Relaxed structures from a DFT study of C on O's site next to interstitial H in Al2O3 (R-3c)

They can include metastable forms, forms that only their symmetry keeps from distorting, and reference structures, such as a clean host or a free molecule. Many lattices were held, and may come from another functional. Learned potentials proposed many of the starting structures, and made any amorphous part.

A supercell with the defect (32 Al, 1 C, 1 H and 47 O atoms, net moment 1 μB), relaxed in r2SCAN:
81
Lattice="4.7596 8.2438 0 9.5191 0 0 4.7596 -2.7479 -8.6642" pbc="T T T"
Al 14.27 0.001 -8.452
Al 9.505 0 -8.423
Al 11.894 4.113 -8.429
Al 16.641 4.103 -8.431
O 12.588 -0.088 -7.653
O 5.653 -1.383 -7.577
O 10.407 -1.39 -7.594
O 7.851 -0.115 -7.576
O 10.237 1.481 -7.582
O 14.994 1.472 -7.569
O 8.056 2.74 -7.585
O 12.814 2.743 -7.579
O 10.244 3.99 -7.594
O 14.991 3.999 -7.58
O 12.604 5.606 -7.583
O 17.359 5.587 -7.641
Al 9.472 5.432 -6.773
Al 7.134 1.375 -6.731
Al 11.893 1.371 -6.743
Al 14.238 5.476 -6.738
Al 11.804 -1.424 -6.333
Al 9.521 2.732 -6.258
Al 7.119 -1.37 -6.248
Al 14.277 2.75 -6.246
H 4.19 -0.53 -6.059
O 8.784 -1.487 -5.417
C 4.019 -1.39 -5.421
O 6.447 0.133 -5.384
O 11.171 0.109 -5.437
O 8.611 1.373 -5.412
O 13.366 1.415 -5.375
O 6.419 2.64 -5.413
O 11.169 2.632 -5.417
O 8.791 4.21 -5.431
O 13.533 4.233 -5.416
O 10.982 5.492 -5.417
O 15.701 5.469 -5.431
Al 9.53 -0.005 -4.578
Al 7.153 4.136 -4.581
Al 11.892 4.119 -4.568
Al 4.846 0.081 -4.436
Al 7.183 1.395 -4.089
Al 11.913 1.378 -4.095
Al 14.276 5.494 -4.095
Al 9.549 5.556 -4.078
O 10.262 1.266 -3.256
O 7.882 2.876 -3.252
O 5.686 4.129 -3.252
O 10.447 4.138 -3.251
O 7.876 5.393 -3.252
O 15.02 6.985 -3.261
O 3.319 0.03 -3.206
O 8.083 0.008 -3.243
O 5.529 1.293 -3.213
O 12.628 2.869 -3.24
O 12.633 5.388 -3.243
O 10.29 7.006 -3.165
Al 4.762 2.765 -2.398
Al 9.531 2.757 -2.422
Al 7.147 6.874 -2.411
Al 11.93 6.877 -2.388
Al 4.768 -0.006 -1.866
Al 9.53 0.003 -1.935
Al 7.144 4.127 -1.932
Al 11.899 4.127 -1.925
O 1.649 -0.114 -1.082
O 6.417 -0.111 -1.07
O 4.029 1.49 -1.069
O 8.797 1.49 -1.104
O 10.977 2.748 -1.083
O 6.21 2.754 -1.092
O 4.029 4.008 -1.081
O 8.8 4.015 -1.096
O 6.411 5.607 -1.088
O 11.174 5.6 -1.064
O 8.592 6.865 -1.065
O 13.366 6.865 -1.094
Al 7.144 1.378 -0.275
Al 2.373 1.372 -0.236
Al 4.758 5.491 -0.244
Al 9.514 5.487 -0.23

A supercell with the defect (32 Al, 1 C, 1 H and 47 O atoms, net moment 1 μB), relaxed in HSE06:
81
Lattice="4.7596 8.2438 0 9.5191 0 0 4.7596 -2.7479 -8.6642" pbc="T T T"
Al 14.27 0.001 -8.451
Al 9.505 0 -8.422
Al 11.894 4.112 -8.428
Al 16.64 4.102 -8.43
O 12.589 -0.089 -7.652
O 5.652 -1.383 -7.576
O 10.407 -1.391 -7.593
O 7.851 -0.116 -7.576
O 10.237 1.481 -7.583
O 14.994 1.472 -7.569
O 8.056 2.74 -7.586
O 12.814 2.742 -7.58
O 10.244 3.99 -7.595
O 14.99 3.999 -7.58
O 12.603 5.605 -7.583
O 17.358 5.586 -7.64
Al 9.472 5.429 -6.776
Al 7.134 1.375 -6.732
Al 11.893 1.371 -6.744
Al 14.236 5.475 -6.738
Al 11.801 -1.425 -6.333
Al 9.521 2.731 -6.256
Al 7.118 -1.371 -6.246
Al 14.277 2.75 -6.245
H 4.185 -0.525 -6.061
O 8.783 -1.488 -5.417
C 4.019 -1.388 -5.423
O 6.447 0.133 -5.384
O 11.171 0.109 -5.437
O 8.611 1.373 -5.412
O 13.366 1.414 -5.376
O 6.419 2.64 -5.413
O 11.169 2.632 -5.417
O 8.791 4.211 -5.432
O 13.533 4.233 -5.416
O 10.981 5.493 -5.416
O 15.699 5.468 -5.431
Al 9.53 -0.005 -4.579
Al 7.154 4.136 -4.583
Al 11.891 4.119 -4.57
Al 4.848 0.083 -4.434
Al 7.184 1.395 -4.088
Al 11.913 1.377 -4.094
Al 14.276 5.493 -4.094
Al 9.55 5.557 -4.077
O 10.263 1.266 -3.256
O 7.883 2.876 -3.252
O 5.687 4.129 -3.251
O 10.447 4.139 -3.251
O 7.877 5.393 -3.253
O 15.02 6.986 -3.262
O 3.32 0.03 -3.206
O 8.083 0.009 -3.243
O 5.53 1.294 -3.213
O 12.628 2.869 -3.24
O 12.633 5.388 -3.243
O 10.291 7.007 -3.165
Al 4.762 2.766 -2.399
Al 9.532 2.757 -2.423
Al 7.148 6.874 -2.413
Al 11.93 6.877 -2.389
Al 4.767 -0.006 -1.863
Al 9.531 0.003 -1.934
Al 7.144 4.128 -1.931
Al 11.899 4.127 -1.924
O 1.65 -0.115 -1.082
O 6.417 -0.111 -1.07
O 4.03 1.49 -1.068
O 8.798 1.49 -1.103
O 10.977 2.748 -1.083
O 6.211 2.754 -1.091
O 4.029 4.008 -1.081
O 8.8 4.015 -1.096
O 6.411 5.607 -1.088
O 11.174 5.6 -1.064
O 8.592 6.865 -1.066
O 13.366 6.865 -1.094
Al 7.145 1.378 -0.277
Al 2.372 1.372 -0.236
Al 4.758 5.491 -0.246
Al 9.514 5.486 -0.23

A supercell with the defect (32 Al, 1 C, 1 H and 47 O atoms, net moment 1 μB), relaxed in PBEsol:
81
Lattice="4.7596 8.2438 0 9.5191 0 0 4.7596 -2.7479 -8.6642" pbc="T T T"
Al 14.27 0.002 -8.453
Al 9.506 0.001 -8.42
Al 11.894 4.113 -8.425
Al 16.641 4.103 -8.428
O 12.588 -0.089 -7.652
O 5.656 -1.382 -7.581
O 10.409 -1.39 -7.594
O 7.85 -0.115 -7.576
O 10.238 1.482 -7.581
O 14.993 1.473 -7.568
O 8.058 2.741 -7.584
O 12.815 2.743 -7.578
O 10.244 3.989 -7.592
O 14.99 3.999 -7.579
O 12.602 5.608 -7.583
O 17.358 5.589 -7.64
Al 9.471 5.435 -6.774
Al 7.134 1.376 -6.732
Al 11.896 1.37 -6.742
Al 14.238 5.477 -6.74
Al 11.808 -1.424 -6.325
Al 9.522 2.733 -6.255
Al 7.12 -1.368 -6.247
Al 14.277 2.75 -6.244
H 4.254 -0.557 -6.112
O 8.784 -1.489 -5.417
C 4.025 -1.387 -5.425
O 6.448 0.135 -5.383
O 11.172 0.11 -5.434
O 8.61 1.374 -5.411
O 13.364 1.41 -5.376
O 6.418 2.639 -5.412
O 11.17 2.631 -5.416
O 8.792 4.213 -5.427
O 13.531 4.234 -5.415
O 10.976 5.495 -5.421
O 15.698 5.467 -5.43
Al 9.528 -0.005 -4.578
Al 7.151 4.136 -4.581
Al 11.889 4.12 -4.569
Al 4.842 0.078 -4.44
Al 7.18 1.394 -4.085
Al 11.911 1.376 -4.093
Al 14.275 5.493 -4.093
Al 9.541 5.559 -4.077
O 10.26 1.265 -3.255
O 7.879 2.878 -3.251
O 5.686 4.129 -3.251
O 10.445 4.14 -3.252
O 7.872 5.391 -3.25
O 15.017 6.986 -3.261
O 3.317 0.032 -3.201
O 8.082 0.008 -3.242
O 5.529 1.291 -3.21
O 12.625 2.87 -3.239
O 12.63 5.387 -3.244
O 10.286 7.006 -3.163
Al 4.76 2.765 -2.399
Al 9.53 2.758 -2.425
Al 7.145 6.874 -2.412
Al 11.928 6.877 -2.389
Al 4.767 -0.005 -1.864
Al 9.529 0.003 -1.932
Al 7.142 4.127 -1.928
Al 11.898 4.127 -1.923
O 1.649 -0.116 -1.081
O 6.418 -0.113 -1.069
O 4.029 1.492 -1.069
O 8.796 1.492 -1.104
O 10.975 2.748 -1.085
O 6.208 2.755 -1.089
O 4.028 4.008 -1.08
O 8.8 4.015 -1.097
O 6.411 5.608 -1.087
O 11.174 5.601 -1.063
O 8.59 6.865 -1.065
O 13.365 6.865 -1.092
Al 7.143 1.378 -0.275
Al 2.373 1.372 -0.24
Al 4.758 5.491 -0.245
Al 9.514 5.488 -0.232

A supercell with the defect (32 Al, 1 C, 1 H and 47 O atoms, net moment 1 μB), relaxed in RPBE:
81
Lattice="4.7596 8.2438 0 9.5191 0 0 4.7596 -2.7479 -8.6642" pbc="T T T"
Al 14.269 0.002 -8.452
Al 9.506 0.002 -8.42
Al 11.894 4.113 -8.426
Al 16.641 4.103 -8.428
O 12.59 -0.085 -7.652
O 5.652 -1.383 -7.582
O 10.405 -1.39 -7.594
O 7.853 -0.112 -7.577
O 10.24 1.479 -7.581
O 14.995 1.469 -7.568
O 8.054 2.741 -7.583
O 12.811 2.743 -7.578
O 10.246 3.994 -7.592
O 14.993 4.002 -7.579
O 12.605 5.604 -7.583
O 17.361 5.586 -7.639
Al 9.472 5.436 -6.774
Al 7.134 1.376 -6.732
Al 11.896 1.37 -6.742
Al 14.239 5.477 -6.74
Al 11.81 -1.424 -6.325
Al 9.522 2.734 -6.255
Al 7.12 -1.368 -6.248
Al 14.276 2.75 -6.244
H 4.261 -0.562 -6.099
O 8.782 -1.485 -5.417
C 4.021 -1.386 -5.425
O 6.446 0.13 -5.384
O 11.17 0.106 -5.434
O 8.614 1.374 -5.411
O 13.368 1.409 -5.376
O 6.416 2.643 -5.412
O 11.168 2.635 -5.416
O 8.789 4.212 -5.427
O 13.529 4.231 -5.415
O 10.98 5.497 -5.42
O 15.703 5.468 -5.43
Al 9.528 -0.005 -4.578
Al 7.151 4.136 -4.581
Al 11.888 4.12 -4.569
Al 4.841 0.077 -4.44
Al 7.18 1.394 -4.086
Al 11.911 1.377 -4.093
Al 14.275 5.494 -4.093
Al 9.541 5.561 -4.079
O 10.262 1.268 -3.255
O 7.881 2.874 -3.251
O 5.681 4.129 -3.251
O 10.44 4.141 -3.253
O 7.874 5.396 -3.252
O 15.019 6.983 -3.261
O 3.313 0.031 -3.203
O 8.077 0.008 -3.243
O 5.53 1.294 -3.211
O 12.626 2.866 -3.239
O 12.632 5.391 -3.244
O 10.288 7.002 -3.165
Al 4.759 2.765 -2.399
Al 9.53 2.758 -2.425
Al 7.145 6.874 -2.413
Al 11.928 6.877 -2.389
Al 4.767 -0.005 -1.865
Al 9.529 0.003 -1.932
Al 7.142 4.127 -1.929
Al 11.897 4.127 -1.923
O 1.647 -0.112 -1.081
O 6.416 -0.11 -1.069
O 4.027 1.489 -1.069
O 8.794 1.489 -1.104
O 10.979 2.749 -1.084
O 6.212 2.755 -1.09
O 4.026 4.012 -1.08
O 8.798 4.019 -1.097
O 6.409 5.604 -1.087
O 11.172 5.597 -1.063
O 8.594 6.865 -1.065
O 13.369 6.865 -1.092
Al 7.143 1.379 -0.275
Al 2.373 1.372 -0.24
Al 4.758 5.491 -0.245
Al 9.514 5.488 -0.231
